Relaxed structures: Pna21 CdP2(100) on I41/a CaWO4(001)

1 cell of CdP2(100) on 1 of CaWO4(001), with [010] along [100]; the film is strained by +1.0% and −3.3% in the plane and +1.3% along its normal. The learned potential PET-MAD placed the film on the substrate, for up to three pairs of terminations. DFT then relaxed up to 6 Å on each side of the interface, with the rest of the substrate held and the rest of the film rigid, and the same atoms of each slab alone.

The interface (7 Ca, 8 Cd, 28 O, 16 P and 7 W atoms), relaxed in r2SCAN+rVV10:
66
Lattice="5.2217 0 0 0 5.2217 0 0 0 51.84" pbc="T T F"
O 4.329 1.166 6.588
O 0.888 4.069 6.588
W 5.217 0.004 7.573
Ca 2.607 2.612 7.596
O 1.287 0.911 8.475
O 3.929 4.314 8.472
O 3.968 1.751 9.386
O 1.252 3.473 9.389
Ca 2.609 0.001 10.327
W 5.221 2.611 10.335
O 0.816 1.363 11.314
O 4.404 3.86 11.314
O 3.429 1.351 12.2
O 1.793 3.87 12.2
Ca 0 0 13.177
W 2.611 2.611 13.177
O 1.351 1.793 14.155
O 3.87 3.429 14.155
O 3.87 0.818 15.014
O 1.351 4.404 15.014
W 2.611 0 15.992
Ca 0 2.611 15.992
O 1.793 1.26 16.97
O 3.429 3.962 16.97
O 4.404 1.26 17.829
O 0.818 3.962 17.829
W 0 0 18.806
Ca 2.611 2.611 18.806
O 1.26 0.818 19.784
O 3.962 4.404 19.784
O 4.005 1.781 20.643
O 1.225 3.441 20.657
Ca 2.607 0.011 21.612
W 5.217 2.616 21.654
O 0.923 1.421 22.631
O 4.313 3.849 22.598
O 3.565 1.32 23.383
O 1.68 3.958 23.441
W 2.638 2.633 24.238
Ca 5.221 0.031 24.472
O 3.789 3.451 25.279
O 1.546 1.788 25.351
P 4.509 0.331 27.504
Cd 2.624 2.065 27.584
P 3.445 4.125 28.82
P 0.57 1.423 28.857
P 4.888 3.048 30.029
Cd 1.496 4.831 30.407
Cd 4.093 2.237 32.287
P 2.286 0.428 32.669
P 0.779 1.443 33.831
P 3.204 4.055 33.879
P 1.714 3.023 35.044
Cd 5.126 4.845 35.42
Cd 2.514 2.227 37.317
P 4.322 0.407 37.692
P 0.589 1.441 38.855
P 3.39 4.047 38.907
P 4.902 3.037 40.068
Cd 1.487 4.847 40.446
Cd 4.078 2.228 42.306
P 2.279 0.433 42.694
P 0.807 1.522 43.856
P 3.123 4.007 43.896
Cd 0.027 4.64 45.014
P 1.853 2.89 45.252

The strained slab of Pna21 CdP2(100) alone (8 Cd and 16 P atoms), relaxed in r2SCAN+rVV10:
24
Lattice="5.2217 0 0 0 5.2217 0 0 0 32" pbc="T T F"
P 4.476 0.325 7.116
Cd 2.65 2.075 7.354
P 0.524 1.442 8.471
P 3.429 4.178 8.512
P 4.902 3.09 9.673
Cd 1.478 4.885 10.062
Cd 4.107 2.281 11.919
P 2.3 0.472 12.301
P 0.793 1.487 13.463
P 3.218 4.099 13.511
P 1.728 3.067 14.677
Cd 5.14 4.89 15.052
Cd 2.528 2.271 16.949
P 4.337 0.452 17.324
P 0.604 1.486 18.487
P 3.405 4.091 18.539
P 4.916 3.081 19.7
Cd 1.501 4.891 20.078
Cd 4.092 2.272 21.938
P 2.293 0.477 22.327
P 0.821 1.566 23.488
P 3.137 4.051 23.529
Cd 0.041 4.684 24.646
P 1.868 2.935 24.884
